Relaxed structures: I4/mmm BaO2(001) on P-3m1 SrMg2N2(0001)

5 cells of BaO2(001) on 6 of SrMg2N2(0001), with [100] along [11-20]; the film is strained by −1.2% and −5.0% in the plane and +1.6% along its normal. The learned potential PET-MAD placed the film on the substrate, for up to three pairs of terminations. DFT then relaxed up to 6 Å on each side of the interface, with the rest of the substrate held and the rest of the film rigid, and the same atoms of each slab alone.

The interface (30 Ba, 36 Mg, 36 N, 60 O and 18 Sr atoms), relaxed in r2SCAN+rVV10:
180
Lattice="3.6027 0 0 0 18.72 0 0 0 51.84" pbc="T T F"
Mg 1.801 1.041 6.723
Mg 3.602 4.161 6.723
Mg 1.801 7.281 6.723
Mg 3.602 10.401 6.723
Mg 1.801 13.521 6.723
Mg 3.602 16.641 6.723
N 0 2.079 7.308
N 1.801 5.199 7.308
N 0 8.319 7.308
N 1.801 11.439 7.308
N 0 14.559 7.308
N 1.801 17.679 7.308
Sr 0.009 0.006 9.077
Sr 1.81 3.126 9.077
Sr 0.009 6.246 9.077
Sr 1.81 9.366 9.077
Sr 0.009 12.486 9.077
Sr 1.81 15.606 9.077
N 1.803 1.04 10.868
N 0.002 4.16 10.868
N 1.803 7.28 10.868
N 0.002 10.4 10.868
N 1.803 13.52 10.868
N 0.002 16.64 10.868
Mg 0 2.08 11.418
Mg 1.801 5.2 11.418
Mg 0 8.32 11.418
Mg 1.801 11.44 11.418
Mg 0 14.56 11.418
Mg 1.801 17.68 11.418
Mg 1.801 1.04 13.072
Mg 0 4.16 13.072
Mg 1.801 7.28 13.072
Mg 0 10.4 13.072
Mg 1.801 13.52 13.072
Mg 0 16.64 13.072
N 0 2.08 13.633
N 1.801 5.2 13.633
N 0 8.32 13.633
N 1.801 11.44 13.633
N 0 14.56 13.633
N 1.801 17.68 13.633
Sr 0 0 15.412
Sr 1.801 3.12 15.412
Sr 0 6.24 15.412
Sr 1.801 9.36 15.412
Sr 0 12.48 15.412
Sr 1.801 15.6 15.412
N 1.801 1.04 17.19
N 0 4.16 17.19
N 1.801 7.28 17.19
N 0 10.4 17.19
N 1.801 13.52 17.19
N 0 16.64 17.19
Mg 0 2.08 17.752
Mg 1.801 5.2 17.752
Mg 0 8.32 17.752
Mg 1.801 11.44 17.752
Mg 0 14.56 17.752
Mg 1.801 17.68 17.752
Mg 1.794 1.01 19.378
Mg 3.6 4.178 19.355
Mg 1.803 7.312 19.392
Mg 0.004 16.618 19.432
Mg 0.007 10.41 19.457
Mg 1.802 13.515 19.474
N 3.595 2.084 19.933
N 1.802 5.194 19.93
N 0.002 8.313 19.967
N 1.809 11.437 20.021
N 0.001 14.569 20.029
N 1.801 17.685 19.979
Sr 1.79 3.086 21.564
Sr 0.012 6.28 21.65
Sr 3.567 18.701 21.73
Sr 1.835 9.356 21.849
Sr 0.002 12.483 21.899
Sr 1.834 15.617 21.861
N 0.031 4.148 23.231
N 1.805 1.181 23.398
N 1.888 7.143 23.427
N 3.572 10.28 23.621
N 1.887 13.534 23.637
N 3.523 16.775 23.629
Mg 0.016 2.127 23.959
Mg 1.777 5.137 24.005
Mg 0.126 8.111 24.171
Mg 1.677 17.907 24.185
Mg 1.736 11.36 24.28
Mg 0.125 14.678 24.261
O 3.398 4.095 24.829
O 1.105 0.107 26.251
O 1.062 7.526 26.256
O 0.983 11.27 26.335
O 1.077 14.996 26.308
Ba 2.823 9.406 27.139
Ba 2.82 13.159 27.145
Ba 2.92 16.919 27.084
Ba 2.842 2.033 27.231
Ba 2.89 5.576 27.222
O 1.105 0.006 27.755
O 1.082 3.79 27.808
O 0.967 7.58 27.772
O 1.107 11.313 27.835
O 0.996 15.033 27.811
O 2.868 1.876 29.823
O 2.862 5.726 29.823
O 2.861 9.426 29.817
O 2.863 13.161 29.817
O 2.864 16.901 29.813
Ba 1.065 3.801 30.47
Ba 1.065 0.059 30.576
Ba 1.06 7.54 30.578
Ba 1.059 11.287 30.575
Ba 1.062 15.04 30.564
O 2.864 1.93 31.299
O 2.864 5.674 31.299
O 2.864 9.418 31.299
O 2.864 13.162 31.299
O 2.864 16.906 31.299
O 1.062 0.058 33.269
O 1.062 3.802 33.269
O 1.062 7.546 33.269
O 1.062 11.29 33.269
O 1.062 15.034 33.269
Ba 2.864 1.93 34.015
Ba 2.864 5.674 34.015
Ba 2.864 9.418 34.015
Ba 2.864 13.162 34.015
Ba 2.864 16.906 34.015
O 1.063 0.058 34.761
O 1.063 3.802 34.761
O 1.063 7.546 34.761
O 1.063 11.29 34.761
O 1.063 15.034 34.761
O 2.864 1.93 36.73
O 2.864 5.674 36.73
O 2.864 9.418 36.73
O 2.864 13.162 36.73
O 2.864 16.906 36.73
Ba 1.062 0.058 37.477
Ba 1.062 3.802 37.477
Ba 1.062 7.546 37.477
Ba 1.062 11.29 37.477
Ba 1.062 15.034 37.477
O 2.864 1.93 38.222
O 2.864 5.674 38.222
O 2.864 9.418 38.222
O 2.864 13.162 38.222
O 2.864 16.906 38.222
O 1.062 0.058 40.192
O 1.062 3.802 40.192
O 1.062 7.546 40.192
O 1.062 11.29 40.192
O 1.062 15.034 40.192
Ba 2.862 1.926 40.927
Ba 2.862 5.67 40.927
Ba 2.862 9.414 40.927
Ba 2.862 13.158 40.927
Ba 2.862 16.902 40.927
O 1.061 0.059 41.673
O 1.061 3.803 41.673
O 1.061 7.547 41.673
O 1.061 11.291 41.673
O 1.061 15.035 41.673
O 2.861 1.922 43.626
O 2.861 5.666 43.626
O 2.861 9.41 43.626
O 2.861 13.154 43.626
O 2.861 16.898 43.626
Ba 1.061 0.046 44.362
Ba 1.061 3.79 44.362
Ba 1.061 7.534 44.362
Ba 1.061 11.278 44.362
Ba 1.061 15.022 44.362
O 2.863 1.921 45.119
O 2.863 5.665 45.119
O 2.863 9.409 45.119
O 2.863 13.153 45.119
O 2.863 16.897 45.119

The strained slab of I4/mmm BaO2(001) alone (30 Ba and 60 O atoms), relaxed in r2SCAN+rVV10:
90
Lattice="3.6027 0 0 0 18.72 0 0 0 32" pbc="T T F"
O 1.07 0.06 6.613
O 1.07 3.804 6.613
O 1.07 7.548 6.613
O 1.07 11.292 6.613
O 1.07 15.036 6.613
Ba 2.871 1.931 7.383
Ba 2.871 5.675 7.383
Ba 2.871 9.419 7.383
Ba 2.871 13.163 7.383
Ba 2.871 16.907 7.383
O 1.07 0.061 8.105
O 1.07 3.805 8.105
O 1.07 7.549 8.105
O 1.07 11.293 8.105
O 1.07 15.037 8.105
O 2.872 1.937 10.073
O 2.872 5.681 10.073
O 2.872 9.425 10.073
O 2.872 13.169 10.073
O 2.872 16.913 10.073
Ba 1.071 0.064 10.812
Ba 1.071 3.808 10.812
Ba 1.071 7.552 10.812
Ba 1.071 11.296 10.812
Ba 1.071 15.04 10.812
O 2.873 1.938 11.554
O 2.873 5.682 11.554
O 2.873 9.426 11.554
O 2.873 13.17 11.554
O 2.873 16.914 11.554
O 1.071 0.066 13.523
O 1.071 3.81 13.523
O 1.071 7.554 13.523
O 1.071 11.298 13.523
O 1.071 15.042 13.523
Ba 2.872 1.938 14.27
Ba 2.872 5.682 14.27
Ba 2.872 9.426 14.27
Ba 2.872 13.17 14.27
Ba 2.872 16.914 14.27
O 1.071 0.066 15.015
O 1.071 3.81 15.015
O 1.071 7.554 15.015
O 1.071 11.298 15.015
O 1.071 15.042 15.015
O 2.872 1.938 16.985
O 2.872 5.682 16.985
O 2.872 9.426 16.985
O 2.872 13.17 16.985
O 2.872 16.914 16.985
Ba 1.071 0.066 17.732
Ba 1.071 3.81 17.732
Ba 1.071 7.554 17.732
Ba 1.071 11.298 17.732
Ba 1.071 15.042 17.732
O 2.873 1.938 18.477
O 2.873 5.682 18.477
O 2.873 9.426 18.477
O 2.873 13.17 18.477
O 2.873 16.914 18.477
O 1.071 0.066 20.447
O 1.071 3.81 20.447
O 1.071 7.554 20.447
O 1.071 11.298 20.447
O 1.071 15.042 20.447
Ba 2.871 1.933 21.181
Ba 2.871 5.677 21.181
Ba 2.871 9.421 21.181
Ba 2.871 13.165 21.181
Ba 2.871 16.909 21.181
O 1.07 0.066 21.927
O 1.07 3.81 21.927
O 1.07 7.554 21.927
O 1.07 11.298 21.927
O 1.07 15.042 21.927
O 2.87 1.93 23.881
O 2.87 5.674 23.881
O 2.87 9.418 23.881
O 2.87 13.162 23.881
O 2.87 16.906 23.881
Ba 1.069 0.054 24.616
Ba 1.069 3.798 24.616
Ba 1.069 7.542 24.616
Ba 1.069 11.286 24.616
Ba 1.069 15.03 24.616
O 2.872 1.928 25.374
O 2.872 5.672 25.374
O 2.872 9.416 25.374
O 2.872 13.16 25.374
O 2.872 16.904 25.374
